Relaxed crystal structures

RhSi (P21/c), relaxed in PBE:
{"group": "P2_1/c", "cell": {"a": 4.607, "b": 4.596, "c": 5.614, "beta": 115.23}, "sites": [["Rh", "4e", 0.2, 0.1435, 0.3813], ["Si", "4e", 0.2876, 0.647, 0.5584]]}

TaRhSi (Pnma), relaxed in PBE:
{"group": "Pnma", "cell": {"a": 6.407, "b": 3.764, "c": 7.338}, "sites": [["Ta", "4c", 0.0257, 0.25, 0.673], ["Rh", "4c", 0.1448, 0.25, 0.0636], ["Si", "4c", 0.7674, 0.25, 0.1247]]}

HfRhSi (Pnma), relaxed in PBE:
{"group": "Pnma", "cell": {"a": 6.519, "b": 3.92, "c": 7.456}, "sites": [["Hf", "4c", 0.0205, 0.25, 0.6845], ["Rh", "4c", 0.1494, 0.25, 0.0658], ["Si", "4c", 0.7734, 0.25, 0.1174]]}

NbRhSi (Pnma), relaxed in PBE:
{"group": "Pnma", "cell": {"a": 6.434, "b": 3.768, "c": 7.347}, "sites": [["Nb", "4c", 0.0256, 0.25, 0.6737], ["Rh", "4c", 0.145, 0.25, 0.0625], ["Si", "4c", 0.7684, 0.25, 0.1245]]}

Ta3Rh2Si3 (Cmcm), relaxed in PBE:
{"group": "Cmcm", "cell": {"a": 3.735, "b": 10.253, "c": 12.601}, "sites": [["Ta", "8f", 0, 0.445, 0.1227], ["Ta", "4c", 0, 0.1327, 0.25], ["Rh", "8f", 0, 0.7257, 0.0896], ["Si", "8f", 0, 0.1031, 0.0389], ["Si", "4c", 0, 0.849, 0.25]]}

Hf3Rh2Si3 (Cmcm), relaxed in PBE:
{"group": "Cmcm", "cell": {"a": 3.915, "b": 10.32, "c": 12.967}, "sites": [["Hf", "8f", 0, 0.4299, 0.119], ["Hf", "4c", 0, 0.1392, 0.25], ["Rh", "8f", 0, 0.7216, 0.0833], ["Si", "8f", 0, 0.1021, 0.0421], ["Si", "4c", 0, 0.8429, 0.25]]}

Ir2RhSi (I4/mcm), relaxed in PBE:
{"group": "I4/mcm", "cell": {"a": 5.265, "c": 8.015}, "sites": [["Rh", "4a", 0, 0, 0.25], ["Si", "4b", 0, 0.5, 0.25], ["Ir", "8h", 0.184, 0.684, 0]]}

Rh2Ir3Si3 (Pbam), no spin, relaxed in PBE:
{"group": "Pbam", "cell": {"a": 5.3, "b": 10.581, "c": 3.915}, "sites": [["Ir", "2c", 0, 0.5, 0], ["Ir", "4g", 0.1655, 0.21, 0], ["Rh", "4h", 0.3347, 0.3912, 0.5], ["Si", "2a", 0, 0, 0], ["Si", "4h", 0.4016, 0.1523, 0.5]]}

Ta4Rh5Si3 (Pm), no spin, relaxed in PBE:
{"group": "Pm", "cell": {"a": 6.457, "b": 3.748, "c": 7.492, "beta": 92.05}, "sites": [["Ta", "1a", 0.0257, 0, 0.673], ["Ta", "1b", 0.4708, 0.5, 0.1888], ["Ta", "1b", 0.9574, 0.5, 0.3295], ["Ta", "1a", 0.5279, 0, 0.8385], ["Rh", "1a", 0.1473, 0, 0.0697], ["Rh", "1b", 0.3429, 0.5, 0.5755], ["Rh", "1b", 0.8664, 0.5, 0.9191], ["Rh", "1a", 0.6315, 0, 0.4559], ["Rh", "1a", 0.7481, 0, 0.1316], ["Si", "1b", 0.7244, 0.5, 0.6271], ["Si", "1b", 0.2377, 0.5, 0.883], ["Si", "1a", 0.257, 0, 0.3814]]}

RhIr2Si2 (P-3m1), no spin, relaxed in PBE:
{"group": "P-3m1", "cell": {"a": 4.013, "c": 5.128}, "sites": [["Rh", "1a", 0, 0, 0], ["Ir", "2d", "1/3", "2/3", 0.6762], ["Si", "2d", "1/3", "2/3", 0.2008]]}

RhIrSi (Pnma), relaxed in PBE:
{"group": "Pnma", "cell": {"a": 5.519, "b": 3.982, "c": 7.446}, "sites": [["Rh", "4c", 0.028, 0.25, 0.6964], ["Ir", "4c", 0.1598, 0.25, 0.0708], ["Si", "4c", 0.7233, 0.25, 0.1062]]}

Rh2IrSi2 (P-3m1), no spin, relaxed in PBE:
{"group": "P-3m1", "cell": {"a": 3.982, "c": 5.183}, "sites": [["Ir", "1a", 0, 0, 0], ["Rh", "2d", "1/3", "2/3", 0.6698], ["Si", "2d", "1/3", "2/3", 0.2043]]}

Rh2Ir3Si3 (P-3m1), no spin, relaxed in PBE:
{"group": "P-3m1", "cell": {"a": 4.02, "c": 16.401}, "sites": [["Rh", "1a", 0, 0, 0], ["Rh", "1b", 0, 0, 0.5], ["Rh", "2c", 0, 0, 0.1925], ["Ir", "2d", "1/3", "2/3", 0.0951], ["Ir", "2d", "1/3", "2/3", 0.4], ["Ir", "2d", "1/3", "2/3", 0.7067], ["Si", "2d", "1/3", "2/3", 0.2476], ["Si", "2d", "1/3", "2/3", 0.5623], ["Si", "2d", "1/3", "2/3", 0.9291]]}

Rh2Ir3Si3 (Pbam), relaxed in PBE:
{"group": "Pbam", "cell": {"a": 5.339, "b": 10.485, "c": 3.916}, "sites": [["Ir", "2c", 0, 0.5, 0], ["Rh", "4g", 0.1628, 0.2113, 0], ["Ir", "4h", 0.3358, 0.3905, 0.5], ["Si", "2a", 0, 0, 0], ["Si", "4h", 0.4026, 0.1545, 0.5]]}
